Relaxed structures: Fm-3m Rb2PbCl6(110) on F-43m CdSe(110)

1 cell of Rb2PbCl6(110) on 3 of CdSe(110), with [1-10] along [1-1-2]; the film is strained by +4.4% and +4.4% in the plane and −2.2% along its normal. The learned potential PET-MAD placed the film on the substrate, for up to three pairs of terminations. DFT then relaxed up to 6 Å on each side of the interface, with the rest of the substrate held and the rest of the film rigid, and the same atoms of each slab alone.

The interface (33 Cd, 42 Cl, 7 Pb, 14 Rb and 33 Se atoms), relaxed in r2SCAN+rVV10:
129
Lattice="4.3211 6.1109 0 -8.6421 6.1109 0 0 0 61.44" pbc="T T F"
Se -2.155 1.693 6.688
Se -6.476 7.804 6.688
Se -2.155 7.804 6.688
Cd 0.005 0.479 7.42
Cd -4.316 6.59 7.42
Cd 0.005 6.59 7.42
Cd -2.156 3.071 8.912
Cd 2.165 3.071 8.912
Cd -2.156 9.182 8.912
Se -4.318 4.598 9.082
Se 0.003 4.598 9.082
Se -4.318 10.708 9.082
Se -2.156 1.574 11.149
Se -6.477 7.685 11.149
Se -2.156 7.685 11.149
Cd 0.005 0.041 11.238
Cd -4.316 6.152 11.238
Cd 0.005 6.152 11.238
Cd -2.16 3.055 13.344
Cd 2.16 3.055 13.344
Se -4.321 4.583 13.344
Se 0 4.583 13.344
Cd -2.16 9.166 13.344
Se -4.321 10.694 13.344
Cd 0 0 15.505
Se -2.161 1.528 15.505
Cd -4.321 6.111 15.505
Cd 0 6.111 15.505
Se -6.482 7.639 15.505
Se -2.161 7.639 15.505
Cd -2.16 3.055 17.665
Cd 2.16 3.055 17.665
Se -4.321 4.583 17.665
Se 0 4.583 17.665
Cd -2.16 9.166 17.665
Se -4.321 10.694 17.665
Cd 0 0 19.826
Se -2.16 1.528 19.826
Cd -4.321 6.111 19.826
Cd 0 6.111 19.826
Se -6.482 7.639 19.826
Se -2.161 7.639 19.826
Cd -2.16 3.055 21.986
Cd 2.16 3.055 21.986
Se -4.321 4.583 21.986
Se 0 4.583 21.986
Cd -2.16 9.166 21.986
Se -4.321 10.694 21.986
Se -6.506 7.498 24.005
Cd 4.216 6.104 24.139
Se -2.204 1.579 24.198
Cd -4.256 6.078 24.18
Cd -0.022 6.109 24.161
Se -2.151 7.679 24.184
Cd 2.017 3.058 25.996
Se -4.376 10.514 26.163
Se -0.056 4.622 26.348
Se -4.324 4.653 26.423
Cd -2.111 9.098 26.44
Cd -2.171 3 26.466
Se -6.612 7.275 27.989
Cd 3.893 5.891 28.252
Cd -4.009 6.313 28.441
Cd -0.008 6.234 28.509
Se -2.168 1.618 28.671
Se -2.036 7.912 28.737
Cl 1.23 2.831 29.26
Cl -4.267 10.714 30.369
Cl 0.059 5.004 30.72
Cl -4.205 5.696 30.963
Pb -5.612 8.069 31.551
Rb 2.559 6.751 32.014
Rb -1.705 9.476 32.105
Cl -7.373 6.986 33.204
Cl -2.645 3.472 33.677
Cl -0.479 6.669 33.705
Cl -4.447 8.979 33.738
Rb 0.711 3.372 35.492
Cl 2.695 6.582 35.457
Pb 0.644 8.098 35.486
Rb -3.531 6.433 35.614
Cl -1.385 9.634 35.562
Cl -2.589 3.453 37.248
Cl -6.848 6.578 37.22
Cl -0.368 6.58 37.249
Cl -4.757 9.564 37.217
Cl 0.744 3.433 38.989
Rb 2.876 6.525 38.99
Cl -3.696 6.602 38.987
Pb -5.799 8.069 38.987
Rb -1.504 9.618 38.99
Cl -2.596 3.453 40.723
Cl -0.367 6.578 40.726
Cl -6.85 6.58 40.754
Cl -4.75 9.564 40.753
Rb 0.656 3.507 42.495
Rb -3.606 6.525 42.495
Cl 2.786 6.602 42.493
Pb 0.683 8.069 42.492
Cl -1.416 9.544 42.494
Cl -6.848 6.578 44.231
Cl -4.757 9.564 44.228
Cl -2.589 3.453 44.258
Cl -0.368 6.58 44.26
Cl 0.744 3.433 46
Rb 2.876 6.525 46.001
Cl -3.696 6.602 45.998
Pb -5.799 8.069 45.998
Rb -1.504 9.618 46
Cl -2.596 3.453 47.733
Cl -0.367 6.578 47.736
Cl -6.85 6.58 47.765
Cl -4.75 9.564 47.764
Rb 0.671 3.498 49.482
Rb -3.622 6.536 49.478
Cl 2.783 6.607 49.464
Pb 0.682 8.071 49.508
Cl -1.417 9.537 49.461
Cl -6.822 6.613 51.187
Cl -4.785 9.534 51.184
Cl -2.623 3.421 51.335
Cl -0.338 6.617 51.339
Rb 3.127 6.354 52.787
Rb -1.759 9.793 52.778
Cl 0.757 3.413 52.93
Cl -3.712 6.616 52.923
Pb -5.8 8.072 53.047
Cl -6.893 6.51 54.691
Cl -4.702 9.633 54.688

The strained slab of Fm-3m Rb2PbCl6(110) alone (42 Cl, 7 Pb and 14 Rb atoms), relaxed in r2SCAN+rVV10:
63
Lattice="4.3211 6.1109 0 -8.6421 6.1109 0 0 0 38.4" pbc="T T F"
Cl -6.911 6.512 7.003
Cl -4.719 9.643 7
Pb -5.812 8.078 8.641
Cl 0.747 3.423 8.78
Cl -3.729 6.622 8.773
Rb 3.119 6.355 8.911
Rb -1.777 9.805 8.906
Cl -2.631 3.426 10.371
Cl -0.351 6.618 10.373
Cl -6.83 6.619 10.515
Cl -4.787 9.537 10.511
Rb 0.66 3.503 12.206
Rb -3.637 6.545 12.201
Cl 2.763 6.611 12.236
Pb 0.67 8.078 12.185
Cl -1.423 9.545 12.235
Cl -6.86 6.584 13.927
Cl -4.769 9.57 13.924
Cl -2.601 3.459 13.954
Cl -0.38 6.586 13.956
Cl 0.732 3.439 15.695
Rb 2.864 6.531 15.697
Cl -3.707 6.608 15.694
Pb -5.81 8.075 15.693
Rb -1.516 9.624 15.696
Cl -2.608 3.459 17.429
Cl -0.378 6.584 17.432
Cl -6.861 6.586 17.461
Cl -4.762 9.57 17.459
Rb 0.645 3.513 19.202
Rb -3.617 6.531 19.202
Cl 2.774 6.608 19.199
Pb 0.671 8.075 19.199
Cl -1.428 9.55 19.201
Cl -6.86 6.584 20.938
Cl -4.769 9.57 20.935
Cl -2.601 3.459 20.965
Cl -0.38 6.586 20.966
Cl 0.732 3.439 22.706
Rb 2.864 6.531 22.707
Cl -3.707 6.608 22.705
Pb -5.81 8.075 22.704
Rb -1.516 9.624 22.707
Cl -2.608 3.459 24.44
Cl -0.378 6.584 24.443
Cl -6.861 6.586 24.472
Cl -4.762 9.57 24.47
Rb 0.659 3.504 26.189
Rb -3.634 6.542 26.185
Cl 2.771 6.613 26.171
Pb 0.67 8.077 26.215
Cl -1.429 9.543 26.167
Cl -6.834 6.619 27.894
Cl -4.797 9.54 27.891
Cl -2.635 3.428 28.041
Cl -0.35 6.623 28.045
Rb 3.115 6.361 29.494
Rb -1.771 9.799 29.485
Cl 0.746 3.419 29.637
Cl -3.724 6.622 29.63
Pb -5.811 8.078 29.754
Cl -6.905 6.516 31.398
Cl -4.714 9.639 31.395
